Relaxed crystal structures

Al2Te4O11 (P21/c), relaxed in r2SCANh:
{"group": "P2_1/c", "cell": {"a": 6.874, "b": 7.499, "c": 9.551, "beta": 100.14}, "sites": [["Al", "4e", 0.1819, 0.0028, 0.6136], ["Te", "4e", 0.1754, 0.6434, 0.4143], ["Te", "4e", 0.3529, 0.1383, 0.3208], ["O", "2a", 0, 0, 0], ["O", "4e", 0.0349, 0.6289, 0.2313], ["O", "4e", 0.0585, 0.636, 0.9509], ["O", "4e", 0.2889, 0.1234, 0.7811], ["O", "4e", 0.3298, 0.1456, 0.5117], ["O", "4e", 0.3728, 0.6792, 0.1501]]}

LuAl7Te16O44 (P1), relaxed in r2SCANh:
{"group": "P1", "cell": {"a": 10.216, "b": 10.288, "c": 10.992, "alpha": 70.16, "beta": 70.21, "gamma": 94.01}, "sites": [["Lu", "1a", 0.7652, 0.7838, 0.62], ["Al", "1a", 0.7102, 0.7073, 0.3772], ["Al", "1a", 0.7144, 0.2267, 0.8878], ["Al", "1a", 0.7897, 0.2828, 0.1131], ["Al", "1a", 0.2781, 0.2827, 0.6143], ["Al", "1a", 0.215, 0.2133, 0.3882], ["Al", "1a", 0.2261, 0.719, 0.8849], ["Al", "1a", 0.2877, 0.7852, 0.1143], ["Te", "1a", 0.547, 0.1767, 0.4207], ["Te", "1a", 0.935, 0.2861, 0.5917], ["Te", "1a", 0.329, 0.4518, 0.0821], ["Te", "1a", 0.2173, 0.0625, 0.9087], ["Te", "1a", 0.949, 0.0954, 0.3233], ["Te", "1a", 0.5464, 0.4101, 0.6725], ["Te", "1a", 0.9182, 0.5523, 0.1725], ["Te", "1a", 0.5884, 0.955, 0.8373], ["Te", "1a", 0.0514, 0.6801, 0.4082], ["Te", "1a", 0.4214, 0.7819, 0.5848], ["Te", "1a", 0.8189, 0.9515, 0.0791], ["Te", "1a", 0.7148, 0.5561, 0.926], ["Te", "1a", 0.4427, 0.5778, 0.3223], ["Te", "1a", 0.0542, 0.9088, 0.6819], ["Te", "1a", 0.4117, 0.0502, 0.1791], ["Te", "1a", 0.0927, 0.4502, 0.8212], ["O", "1a", 0.0197, 0.0158, 0.0244], ["O", "1a", 0.4741, -0.0195, 0.4732], ["O", "1a", 0.5907, 0.2173, 0.2336], ["O", "1a", 0.911, 0.3009, 0.7608], ["O", "1a", 0.2782, 0.4096, 0.2705], ["O", "1a", 0.2065, 0.087, 0.7379], ["O", "1a", 0.2465, 0.8735, 0.9476], ["O", "1a", 0.2843, 0.6342, 0.0405], ["O", "1a", 0.126, 0.2626, 0.5506], ["O", "1a", 0.3678, 0.2297, 0.4534], ["O", "1a", 0.6961, 0.8228, 0.8109], ["O", "1a", 0.8079, 0.6802, 0.2131], ["O", "1a", 0.6775, 0.3079, 0.7215], ["O", "1a", 0.8227, 0.2016, 0.2731], ["O", "1a", 0.8241, 1.0079, 0.5091], ["O", "1a", 0.6583, 0.5107, 0.4833], ["O", "1a", 0.5178, 0.1686, 0.9924], ["O", "1a", 0.9871, 0.3398, 0.0084], ["O", "1a", 0.7794, 0.4573, 0.1361], ["O", "1a", 0.7314, 0.0612, 0.8554], ["O", "1a", 0.0493, 0.233, 0.3521], ["O", "1a", 0.4477, 0.2657, 0.6477], ["O", "1a", 0.5221, 0.5166, 0.0527], ["O", "1a", -0.0158, 0.4811, 0.471], ["O", "1a", 0.0914, 0.7142, 0.222], ["O", "1a", 0.4218, 0.7856, 0.7526], ["O", "1a", 0.7796, 0.9063, 0.266], ["O", "1a", 0.6737, 0.5673, 0.772], ["O", "1a", 0.7351, 0.3672, 0.9596], ["O", "1a", 0.7732, 0.132, 0.0476], ["O", "1a", 0.6099, 0.7515, 0.5345], ["O", "1a", 0.8683, 0.7202, 0.4408], ["O", "1a", 0.1953, 0.3172, 0.7797], ["O", "1a", 0.3072, 0.1811, 0.2246], ["O", "1a", 0.1932, 0.8127, 0.7205], ["O", "1a", 0.3098, 0.6836, 0.2811], ["O", "1a", 0.3301, 0.477, 0.5121], ["O", "1a", 0.1576, 0.0186, 0.4935], ["O", "1a", 0.0299, 0.6684, 0.987], ["O", "1a", 0.4827, 0.8489, 0.0257], ["O", "1a", 0.268, 0.9527, 0.1511], ["O", "1a", 0.2339, 0.5501, 0.8496], ["O", "1a", 0.5439, 0.7226, 0.3415], ["O", "1a", 0.9645, 0.7652, 0.6506]]}

Al2Te4O11 (P21), no spin, relaxed in r2SCANh:
{"group": "P2_1", "cell": {"a": 6.882, "b": 7.486, "c": 9.551, "beta": 100.06}, "sites": [["Al", "2a", 0.1793, 0, 0.3636], ["Al", "2a", 0.1839, 0.4941, 0.864], ["Te", "2a", 0.1619, 0.6325, 0.168], ["Te", "2a", 0.1867, 0.8474, 0.6617], ["Te", "2a", 0.3529, 0.1334, 0.0715], ["Te", "2a", 0.3557, 0.3578, 0.5707], ["O", "2a", 0.0326, 0.8709, 0.4836], ["O", "2a", 0.0369, 0.6263, 0.9811], ["O", "2a", 0.0408, 0.9998, 0.7653], ["O", "2a", 0.0556, 0.8591, 0.2019], ["O", "2a", 0.0601, 0.6326, 0.7013], ["O", "2a", 0.2881, 0.3718, 0.0307], ["O", "2a", 0.2906, 0.1194, 0.5314], ["O", "2a", 0.3262, 0.1434, 0.2619], ["O", "2a", 0.3338, 0.3527, 0.7616], ["O", "2a", 0.3703, 0.8172, 0.4009], ["O", "2a", 0.3738, 0.6765, 0.8983]]}

BiAl7Te16O44 (P1), relaxed in r2SCANh:
{"group": "P1", "cell": {"a": 10.252, "b": 10.311, "c": 10.925, "alpha": 69.45, "beta": 70.63, "gamma": 93.17}, "sites": [["Bi", "1a", 0.758, 0.8041, 0.6125], ["Al", "1a", 0.7024, 0.6975, 0.3786], ["Al", "1a", 0.7145, 0.2192, 0.8882], ["Al", "1a", 0.7905, 0.2777, 0.114], ["Al", "1a", 0.279, 0.283, 0.6139], ["Al", "1a", 0.2244, 0.2199, 0.3823], ["Al", "1a", 0.2179, 0.7173, 0.8844], ["Al", "1a", 0.2811, 0.7809, 0.1155], ["Te", "1a", 0.5589, 0.1953, 0.4152], ["Te", "1a", 0.9493, 0.3194, 0.5768], ["Te", "1a", 0.3272, 0.4504, 0.0784], ["Te", "1a", 0.2131, 0.0618, 0.912], ["Te", "1a", 0.9543, 0.1054, 0.3396], ["Te", "1a", 0.5454, 0.4062, 0.672], ["Te", "1a", 0.9151, 0.5478, 0.1752], ["Te", "1a", 0.583, 0.95, 0.8442], ["Te", "1a", 0.0531, 0.7091, 0.4017], ["Te", "1a", 0.422, 0.7996, 0.5765], ["Te", "1a", 0.8216, 0.948, 0.0838], ["Te", "1a", 0.7178, 0.555, 0.9207], ["Te", "1a", 0.4423, 0.5803, 0.3157], ["Te", "1a", 0.049, 0.9222, 0.6783], ["Te", "1a", 0.4109, 0.046, 0.1792], ["Te", "1a", 0.0861, 0.4481, 0.8235], ["O", "1a", 0.0194, 0.0151, 0.0351], ["O", "1a", 0.5223, -0.0073, 0.498], ["O", "1a", 0.5927, 0.2137, 0.2333], ["O", "1a", 0.91, 0.2801, 0.7647], ["O", "1a", 0.295, 0.4128, 0.2647], ["O", "1a", 0.1995, 0.0893, 0.74], ["O", "1a", 0.2402, 0.8717, 0.949], ["O", "1a", 0.2784, 0.6315, 0.0413], ["O", "1a", 0.13, 0.2692, 0.5428], ["O", "1a", 0.3695, 0.2236, 0.4567], ["O", "1a", 0.6884, 0.8113, 0.8258], ["O", "1a", 0.8033, 0.6752, 0.213], ["O", "1a", 0.679, 0.306, 0.7219], ["O", "1a", 0.8214, 0.1967, 0.2803], ["O", "1a", 0.8562, 1.0584, 0.5312], ["O", "1a", 0.6552, 0.4998, 0.4803], ["O", "1a", 0.5173, 0.1638, 0.9925], ["O", "1a", 0.9854, 0.3333, 0.0117], ["O", "1a", 0.779, 0.451, 0.1388], ["O", "1a", 0.7222, 0.0486, 0.8684], ["O", "1a", 0.0733, 0.26, 0.3191], ["O", "1a", 0.4441, 0.2582, 0.6563], ["O", "1a", 0.5227, 0.5166, 0.0325], ["O", "1a", 0.028, 0.5148, 0.5188], ["O", "1a", 0.0862, 0.7092, 0.2244], ["O", "1a", 0.4109, 0.7768, 0.7556], ["O", "1a", 0.7741, 0.8973, 0.2741], ["O", "1a", 0.6962, 0.5794, 0.7522], ["O", "1a", 0.7362, 0.3649, 0.9549], ["O", "1a", 0.7731, 0.1285, 0.0507], ["O", "1a", 0.5861, 0.7225, 0.5442], ["O", "1a", 0.8583, 0.7039, 0.446], ["O", "1a", 0.1946, 0.3207, 0.7772], ["O", "1a", 0.313, 0.1814, 0.2217], ["O", "1a", 0.1825, 0.8183, 0.7216], ["O", "1a", 0.3031, 0.6837, 0.2849], ["O", "1a", 0.3416, 0.4752, 0.5079], ["O", "1a", 0.1581, 0.0265, 0.4883], ["O", "1a", 0.0241, 0.665, 0.9894], ["O", "1a", 0.4741, 0.8425, 0.0313], ["O", "1a", 0.2656, 0.9522, 0.1512], ["O", "1a", 0.2248, 0.5491, 0.8503], ["O", "1a", 0.5445, 0.725, 0.3308], ["O", "1a", 0.9594, 0.778, 0.6465]]}

Al7AsTe16O44 (P1), relaxed in r2SCANh:
{"group": "P1", "cell": {"a": 10.266, "b": 10.274, "c": 10.778, "alpha": 69.58, "beta": 70.81, "gamma": 93.76}, "sites": [["As", "1a", 0.7817, 0.7836, 0.6457], ["Al", "1a", 0.7112, 0.7009, 0.3869], ["Al", "1a", 0.7138, 0.2153, 0.8885], ["Al", "1a", 0.7912, 0.2817, 0.1168], ["Al", "1a", 0.279, 0.2854, 0.6132], ["Al", "1a", 0.2235, 0.2197, 0.3826], ["Al", "1a", 0.2199, 0.724, 0.8803], ["Al", "1a", 0.2866, 0.7777, 0.1115], ["Te", "1a", 0.5503, 0.179, 0.4241], ["Te", "1a", 0.9533, 0.3296, 0.5724], ["Te", "1a", 0.2792, 0.4328, 0.085], ["Te", "1a", 0.215, 0.0633, 0.9159], ["Te", "1a", 0.9341, 0.0969, 0.3675], ["Te", "1a", 0.5464, 0.4068, 0.6711], ["Te", "1a", 0.9172, 0.5547, 0.1732], ["Te", "1a", 0.592, 0.9517, 0.8268], ["Te", "1a", 0.0558, 0.7138, 0.4032], ["Te", "1a", 0.4293, 0.7807, 0.581], ["Te", "1a", 0.8238, 0.9498, 0.088], ["Te", "1a", 0.6578, 0.5283, 0.9542], ["Te", "1a", 0.4525, 0.5856, 0.3107], ["Te", "1a", 0.0506, 0.93, 0.6912], ["Te", "1a", 0.4109, 0.0436, 0.1811], ["Te", "1a", 0.0835, 0.452, 0.8204], ["O", "1a", 0.0219, 0.0173, 0.04], ["O", "1a", 0.4981, -0.0182, 0.4675], ["O", "1a", 0.5921, 0.2279, 0.2318], ["O", "1a", 0.9092, 0.2804, 0.7656], ["O", "1a", 0.3061, 0.4106, 0.2526], ["O", "1a", 0.1964, 0.0901, 0.7421], ["O", "1a", 0.2412, 0.8745, 0.9474], ["O", "1a", 0.2731, 0.6282, 0.0402], ["O", "1a", 0.1311, 0.2749, 0.5414], ["O", "1a", 0.3665, 0.2212, 0.459], ["O", "1a", 0.6986, 0.8087, 0.8148], ["O", "1a", 0.8081, 0.6827, 0.2132], ["O", "1a", 0.68, 0.3081, 0.7214], ["O", "1a", 0.8147, 0.1967, 0.289], ["O", "1a", 0.8385, 1.0723, 0.5551], ["O", "1a", 0.6563, 0.4993, 0.4772], ["O", "1a", 0.5184, 0.1581, 0.9919], ["O", "1a", 0.9848, 0.3366, 0.0117], ["O", "1a", 0.7849, 0.4598, 0.1306], ["O", "1a", 0.7227, 0.0448, 0.8669], ["O", "1a", 0.0679, 0.2558, 0.3256], ["O", "1a", 0.4407, 0.2561, 0.6613], ["O", "1a", 0.4748, 0.4622, -0.0361], ["O", "1a", 0.0431, 0.5219, 0.5237], ["O", "1a", 0.0918, 0.7058, 0.2263], ["O", "1a", 0.4132, 0.7872, 0.7553], ["O", "1a", 0.7805, 0.9011, 0.2793], ["O", "1a", 0.7266, 0.5941, 0.7522], ["O", "1a", 0.7294, 0.365, 0.9565], ["O", "1a", 0.7724, 0.1302, 0.0536], ["O", "1a", 0.6007, 0.7244, 0.5533], ["O", "1a", 0.8627, 0.6941, 0.4535], ["O", "1a", 0.1936, 0.3254, 0.7754], ["O", "1a", 0.3046, 0.1732, 0.2234], ["O", "1a", 0.1832, 0.8222, 0.7182], ["O", "1a", 0.3147, 0.6874, 0.2794], ["O", "1a", 0.3509, 0.4762, 0.5035], ["O", "1a", 0.145, 0.0292, 0.4961], ["O", "1a", 0.0258, 0.6728, 0.9853], ["O", "1a", 0.4797, 0.8355, 0.0137], ["O", "1a", 0.2718, 0.9481, 0.1459], ["O", "1a", 0.226, 0.5546, 0.8453], ["O", "1a", 0.5516, 0.7273, 0.3349], ["O", "1a", 0.9516, 0.7808, 0.6622]]}

TlAl7Te16O44 (P1), relaxed in r2SCAN:
{"group": "P1", "cell": {"a": 10.251, "b": 10.326, "c": 10.984, "alpha": 70.1, "beta": 70.43, "gamma": 94.06}, "sites": [["Tl", "1a", 0.7685, 0.7888, 0.619], ["Al", "1a", 0.7076, 0.7097, 0.3766], ["Al", "1a", 0.7128, 0.2254, 0.8868], ["Al", "1a", 0.788, 0.2798, 0.1127], ["Al", "1a", 0.2753, 0.2847, 0.6145], ["Al", "1a", 0.2171, 0.2163, 0.3855], ["Al", "1a", 0.2234, 0.717, 0.8858], ["Al", "1a", 0.2856, 0.7865, 0.1141], ["Te", "1a", 0.5592, 0.2126, 0.4106], ["Te", "1a", 0.9334, 0.2864, 0.5898], ["Te", "1a", 0.3293, 0.4538, 0.0795], ["Te", "1a", 0.2182, 0.064, 0.9079], ["Te", "1a", 0.9497, 0.0947, 0.3243], ["Te", "1a", 0.5434, 0.4117, 0.6752], ["Te", "1a", 0.9155, 0.5528, 0.1726], ["Te", "1a", 0.5878, 0.9504, 0.8379], ["Te", "1a", 0.0491, 0.6806, 0.4076], ["Te", "1a", 0.4338, 0.818, 0.5766], ["Te", "1a", 0.822, 0.9525, 0.0752], ["Te", "1a", 0.7162, 0.5567, 0.9232], ["Te", "1a", 0.4391, 0.5805, 0.3243], ["Te", "1a", 0.0566, 0.9126, 0.6792], ["Te", "1a", 0.4104, 0.0509, 0.1803], ["Te", "1a", 0.0898, 0.4497, 0.8222], ["O", "1a", 0.0213, 0.0187, 0.0275], ["O", "1a", 0.5155, 0.0138, 0.5205], ["O", "1a", 0.5892, 0.2095, 0.2356], ["O", "1a", 0.9093, 0.3, 0.76], ["O", "1a", 0.2791, 0.412, 0.2686], ["O", "1a", 0.2038, 0.0889, 0.7373], ["O", "1a", 0.2454, 0.874, 0.9472], ["O", "1a", 0.2819, 0.6351, 0.0412], ["O", "1a", 0.1248, 0.263, 0.5489], ["O", "1a", 0.3679, 0.2358, 0.4516], ["O", "1a", 0.6975, 0.8154, 0.8222], ["O", "1a", 0.8028, 0.6793, 0.2128], ["O", "1a", 0.6748, 0.3073, 0.7213], ["O", "1a", 0.8215, 0.1997, 0.2753], ["O", "1a", 0.8342, 1.0153, 0.5161], ["O", "1a", 0.6533, 0.5142, 0.4854], ["O", "1a", 0.5171, 0.1664, 0.9926], ["O", "1a", 0.9835, 0.3381, 0.01], ["O", "1a", 0.7749, 0.4533, 0.1396], ["O", "1a", 0.7302, 0.0605, 0.8538], ["O", "1a", 0.0527, 0.2358, 0.3462], ["O", "1a", 0.4455, 0.2677, 0.6473], ["O", "1a", 0.5233, 0.5186, 0.0498], ["O", "1a", -0.0177, 0.4814, 0.4678], ["O", "1a", 0.0896, 0.7161, 0.2201], ["O", "1a", 0.4194, 0.7771, 0.7593], ["O", "1a", 0.7774, 0.9074, 0.2637], ["O", "1a", 0.678, 0.5673, 0.7657], ["O", "1a", 0.7321, 0.3657, 0.9593], ["O", "1a", 0.7729, 0.1317, 0.0452], ["O", "1a", 0.6106, 0.7602, 0.5319], ["O", "1a", 0.8666, 0.7212, 0.4358], ["O", "1a", 0.1935, 0.3168, 0.7812], ["O", "1a", 0.3082, 0.1848, 0.2214], ["O", "1a", 0.196, 0.8182, 0.7207], ["O", "1a", 0.306, 0.6859, 0.2825], ["O", "1a", 0.3253, 0.4795, 0.5145], ["O", "1a", 0.1652, 0.0207, 0.4899], ["O", "1a", 0.026, 0.6695, 0.9862], ["O", "1a", 0.4806, 0.849, 0.0277], ["O", "1a", 0.2664, 0.9538, 0.1517], ["O", "1a", 0.228, 0.5477, 0.8548], ["O", "1a", 0.5411, 0.7255, 0.3424], ["O", "1a", 0.9723, 0.7623, 0.6512]]}

ScAl7Te16O44 (P1), relaxed in r2SCANh:
{"group": "P1", "cell": {"a": 10.232, "b": 10.256, "c": 10.856, "alpha": 70.5, "beta": 70.63, "gamma": 94.25}, "sites": [["Sc", "1a", 0.7833, 0.7866, 0.6186], ["Al", "1a", 0.7135, 0.7107, 0.3832], ["Al", "1a", 0.7127, 0.2173, 0.8903], ["Al", "1a", 0.7872, 0.2828, 0.1139], ["Al", "1a", 0.2807, 0.2857, 0.6159], ["Al", "1a", 0.223, 0.2167, 0.3873], ["Al", "1a", 0.2208, 0.7183, 0.8859], ["Al", "1a", 0.2857, 0.7811, 0.1169], ["Te", "1a", 0.5625, 0.2104, 0.4153], ["Te", "1a", 0.9373, 0.2833, 0.5922], ["Te", "1a", 0.2743, 0.4335, 0.0954], ["Te", "1a", 0.2171, 0.0619, 0.9125], ["Te", "1a", 0.9543, 0.0959, 0.32], ["Te", "1a", 0.5495, 0.4126, 0.6776], ["Te", "1a", 0.9159, 0.5546, 0.1716], ["Te", "1a", 0.5846, 0.948, 0.836], ["Te", "1a", 0.0514, 0.6779, 0.4153], ["Te", "1a", 0.4432, 0.8133, 0.5802], ["Te", "1a", 0.8196, 0.9493, 0.0808], ["Te", "1a", 0.6623, 0.5353, 0.9389], ["Te", "1a", 0.4463, 0.5833, 0.3214], ["Te", "1a", 0.0608, 0.9158, 0.679], ["Te", "1a", 0.4101, 0.0477, 0.1847], ["Te", "1a", 0.0879, 0.4512, 0.8189], ["O", "1a", 0.0192, 0.0166, 0.0241], ["O", "1a", 0.5181, 0.0115, 0.5203], ["O", "1a", 0.59, 0.2119, 0.2379], ["O", "1a", 0.9103, 0.2927, 0.766], ["O", "1a", 0.2933, 0.4114, 0.2646], ["O", "1a", 0.2102, 0.089, 0.7377], ["O", "1a", 0.2431, 0.8727, 0.9506], ["O", "1a", 0.2711, 0.6293, 0.0465], ["O", "1a", 0.1295, 0.2659, 0.55], ["O", "1a", 0.3729, 0.235, 0.4542], ["O", "1a", 0.6912, 0.8166, 0.8018], ["O", "1a", 0.8073, 0.6819, 0.2169], ["O", "1a", 0.6773, 0.3036, 0.7242], ["O", "1a", 0.8243, 0.2015, 0.2764], ["O", "1a", 0.8424, 1.0009, 0.5092], ["O", "1a", 0.6601, 0.5147, 0.4878], ["O", "1a", 0.5182, 0.1531, 0.9954], ["O", "1a", 0.9807, 0.3415, 0.0069], ["O", "1a", 0.7748, 0.4551, 0.1416], ["O", "1a", 0.7303, 0.0518, 0.8556], ["O", "1a", 0.0558, 0.2363, 0.349], ["O", "1a", 0.449, 0.2693, 0.6507], ["O", "1a", 0.4688, 0.4596, -0.02], ["O", "1a", -0.019, 0.4791, 0.4752], ["O", "1a", 0.0902, 0.7135, 0.2275], ["O", "1a", 0.4175, 0.7775, 0.7656], ["O", "1a", 0.7824, 0.9091, 0.2687], ["O", "1a", 0.71, 0.5746, 0.7503], ["O", "1a", 0.7239, 0.3626, 0.9624], ["O", "1a", 0.7723, 0.1297, 0.0489], ["O", "1a", 0.6219, 0.7621, 0.5415], ["O", "1a", 0.8715, 0.7237, 0.4451], ["O", "1a", 0.1941, 0.3193, 0.7807], ["O", "1a", 0.3053, 0.1813, 0.2215], ["O", "1a", 0.1964, 0.8165, 0.7193], ["O", "1a", 0.3107, 0.6851, 0.2845], ["O", "1a", 0.3357, 0.48, 0.5113], ["O", "1a", 0.1708, 0.0232, 0.4904], ["O", "1a", 0.0231, 0.6722, 0.9847], ["O", "1a", 0.4812, 0.8348, 0.0247], ["O", "1a", 0.27, 0.9486, 0.1535], ["O", "1a", 0.2254, 0.5479, 0.8551], ["O", "1a", 0.5471, 0.7254, 0.3464], ["O", "1a", 0.9719, 0.7741, 0.644]]}

Al7SbTe16O44 (P1), relaxed in r2SCANh:
{"group": "P1", "cell": {"a": 10.179, "b": 10.23, "c": 10.808, "alpha": 71.28, "beta": 70.41, "gamma": 94.65}, "sites": [["Sb", "1a", 0.785, 0.7804, 0.6167], ["Al", "1a", 0.7097, 0.7066, 0.3815], ["Al", "1a", 0.7099, 0.2233, 0.8914], ["Al", "1a", 0.785, 0.2777, 0.1145], ["Al", "1a", 0.2787, 0.2891, 0.6172], ["Al", "1a", 0.2247, 0.2202, 0.3834], ["Al", "1a", 0.2205, 0.7147, 0.888], ["Al", "1a", 0.2892, 0.7786, 0.1087], ["Te", "1a", 0.5633, 0.215, 0.4169], ["Te", "1a", 0.9357, 0.2883, 0.5911], ["Te", "1a", 0.2754, 0.4309, 0.0841], ["Te", "1a", 0.2155, 0.0638, 0.9118], ["Te", "1a", 0.9567, 0.0911, 0.3136], ["Te", "1a", 0.5454, 0.4204, 0.6864], ["Te", "1a", 0.9201, 0.5517, 0.1752], ["Te", "1a", 0.5844, 0.9579, 0.8294], ["Te", "1a", 0.0671, 0.6824, 0.4091], ["Te", "1a", 0.4412, 0.8203, 0.5805], ["Te", "1a", 0.8142, 0.9447, 0.0809], ["Te", "1a", 0.7247, 0.5573, 0.9377], ["Te", "1a", 0.4421, 0.575, 0.3202], ["Te", "1a", 0.066, 0.9249, 0.6806], ["Te", "1a", 0.4093, 0.0436, 0.186], ["Te", "1a", 0.0795, 0.4506, 0.8196], ["O", "1a", 0.0154, 0.0119, 0.0219], ["O", "1a", 0.516, 0.0159, 0.5288], ["O", "1a", 0.5888, 0.2044, 0.244], ["O", "1a", 0.9094, 0.2949, 0.7659], ["O", "1a", 0.2934, 0.4086, 0.2611], ["O", "1a", 0.2102, 0.0873, 0.7356], ["O", "1a", 0.2455, 0.8767, 0.9457], ["O", "1a", 0.2737, 0.6328, 0.041], ["O", "1a", 0.1261, 0.2636, 0.5518], ["O", "1a", 0.3743, 0.2405, 0.4542], ["O", "1a", 0.7025, 0.8329, 0.7808], ["O", "1a", 0.8078, 0.6775, 0.2196], ["O", "1a", 0.6727, 0.3093, 0.7291], ["O", "1a", 0.8255, 0.196, 0.277], ["O", "1a", 0.8346, 0.9852, 0.5051], ["O", "1a", 0.6607, 0.5175, 0.494], ["O", "1a", 0.5166, 0.1428, 0.9953], ["O", "1a", 0.9794, 0.3396, 0.0091], ["O", "1a", 0.7726, 0.4501, 0.1483], ["O", "1a", 0.7347, 0.0588, 0.8457], ["O", "1a", 0.0459, 0.2191, 0.3647], ["O", "1a", 0.4459, 0.2756, 0.6545], ["O", "1a", 0.4496, 0.4408, -0.037], ["O", "1a", -0.0114, 0.486, 0.4768], ["O", "1a", 0.0878, 0.7129, 0.2265], ["O", "1a", 0.4182, 0.7804, 0.7647], ["O", "1a", 0.7801, 0.9052, 0.2691], ["O", "1a", 0.7162, 0.5869, 0.7417], ["O", "1a", 0.7259, 0.3586, 0.9668], ["O", "1a", 0.7692, 0.124, 0.0506], ["O", "1a", 0.6275, 0.7673, 0.5425], ["O", "1a", 0.8763, 0.7302, 0.4463], ["O", "1a", 0.1869, 0.3165, 0.783], ["O", "1a", 0.2977, 0.1708, 0.2257], ["O", "1a", 0.1938, 0.8134, 0.7183], ["O", "1a", 0.31, 0.6828, 0.2796], ["O", "1a", 0.327, 0.4811, 0.5107], ["O", "1a", 0.1801, 0.0259, 0.4943], ["O", "1a", 0.0245, 0.6727, 0.9908], ["O", "1a", 0.4881, 0.8385, 0.0156], ["O", "1a", 0.2688, 0.9409, 0.1557], ["O", "1a", 0.222, 0.5513, 0.8486], ["O", "1a", 0.5425, 0.7187, 0.3499], ["O", "1a", 0.9744, 0.791, 0.6267]]}

InAl7Te16O44 (P1), relaxed in r2SCANh:
{"group": "P1", "cell": {"a": 10.224, "b": 10.265, "c": 10.905, "alpha": 70.37, "beta": 70.5, "gamma": 94.26}, "sites": [["In", "1a", 0.7741, 0.7862, 0.6166], ["Al", "1a", 0.7092, 0.7104, 0.3797], ["Al", "1a", 0.7129, 0.222, 0.8871], ["Al", "1a", 0.7869, 0.2794, 0.1133], ["Al", "1a", 0.2767, 0.2848, 0.6143], ["Al", "1a", 0.2173, 0.2155, 0.3857], ["Al", "1a", 0.2206, 0.7163, 0.8859], ["Al", "1a", 0.2856, 0.7848, 0.114], ["Te", "1a", 0.5594, 0.212, 0.4113], ["Te", "1a", 0.9346, 0.2859, 0.5891], ["Te", "1a", 0.3233, 0.4511, 0.0806], ["Te", "1a", 0.216, 0.0624, 0.9088], ["Te", "1a", 0.9506, 0.0936, 0.3208], ["Te", "1a", 0.5448, 0.4111, 0.6784], ["Te", "1a", 0.9147, 0.5513, 0.1743], ["Te", "1a", 0.586, 0.95, 0.8338], ["Te", "1a", 0.051, 0.6817, 0.4099], ["Te", "1a", 0.437, 0.8163, 0.5777], ["Te", "1a", 0.8185, 0.9497, 0.077], ["Te", "1a", 0.7144, 0.556, 0.921], ["Te", "1a", 0.441, 0.5811, 0.3239], ["Te", "1a", 0.0563, 0.913, 0.679], ["Te", "1a", 0.411, 0.05, 0.181], ["Te", "1a", 0.0882, 0.4486, 0.8216], ["O", "1a", 0.0182, 0.0163, 0.0225], ["O", "1a", 0.5136, 0.0135, 0.5201], ["O", "1a", 0.5886, 0.2089, 0.2359], ["O", "1a", 0.9094, 0.2955, 0.7616], ["O", "1a", 0.28, 0.4117, 0.2687], ["O", "1a", 0.2069, 0.0882, 0.7358], ["O", "1a", 0.2425, 0.8729, 0.9483], ["O", "1a", 0.2773, 0.6325, 0.043], ["O", "1a", 0.1251, 0.2628, 0.5491], ["O", "1a", 0.369, 0.2359, 0.4513], ["O", "1a", 0.6934, 0.8161, 0.8088], ["O", "1a", 0.8038, 0.6784, 0.2162], ["O", "1a", 0.6755, 0.3053, 0.7219], ["O", "1a", 0.8207, 0.1984, 0.2762], ["O", "1a", 0.837, 1.005, 0.5113], ["O", "1a", 0.6546, 0.5155, 0.4892], ["O", "1a", 0.5174, 0.1638, 0.9931], ["O", "1a", 0.9822, 0.3378, 0.0097], ["O", "1a", 0.7736, 0.4522, 0.142], ["O", "1a", 0.729, 0.0563, 0.8533], ["O", "1a", 0.0523, 0.2334, 0.3472], ["O", "1a", 0.4464, 0.2694, 0.6478], ["O", "1a", 0.5194, 0.517, 0.0405], ["O", "1a", -0.0174, 0.4825, 0.4732], ["O", "1a", 0.0894, 0.7148, 0.2232], ["O", "1a", 0.4169, 0.7776, 0.7617], ["O", "1a", 0.7791, 0.9078, 0.2647], ["O", "1a", 0.6899, 0.5707, 0.7564], ["O", "1a", 0.7317, 0.3655, 0.9584], ["O", "1a", 0.7713, 0.1296, 0.0461], ["O", "1a", 0.6157, 0.7637, 0.5357], ["O", "1a", 0.869, 0.7242, 0.4398], ["O", "1a", 0.1922, 0.3161, 0.7811], ["O", "1a", 0.3088, 0.1838, 0.2212], ["O", "1a", 0.1929, 0.8156, 0.7206], ["O", "1a", 0.3087, 0.6863, 0.2819], ["O", "1a", 0.327, 0.4797, 0.5135], ["O", "1a", 0.1659, 0.0198, 0.49], ["O", "1a", 0.0235, 0.6676, 0.9876], ["O", "1a", 0.4806, 0.8453, 0.0233], ["O", "1a", 0.2679, 0.9522, 0.1517], ["O", "1a", 0.2264, 0.5473, 0.8538], ["O", "1a", 0.5424, 0.7248, 0.3454], ["O", "1a", 0.9672, 0.7652, 0.6509]]}
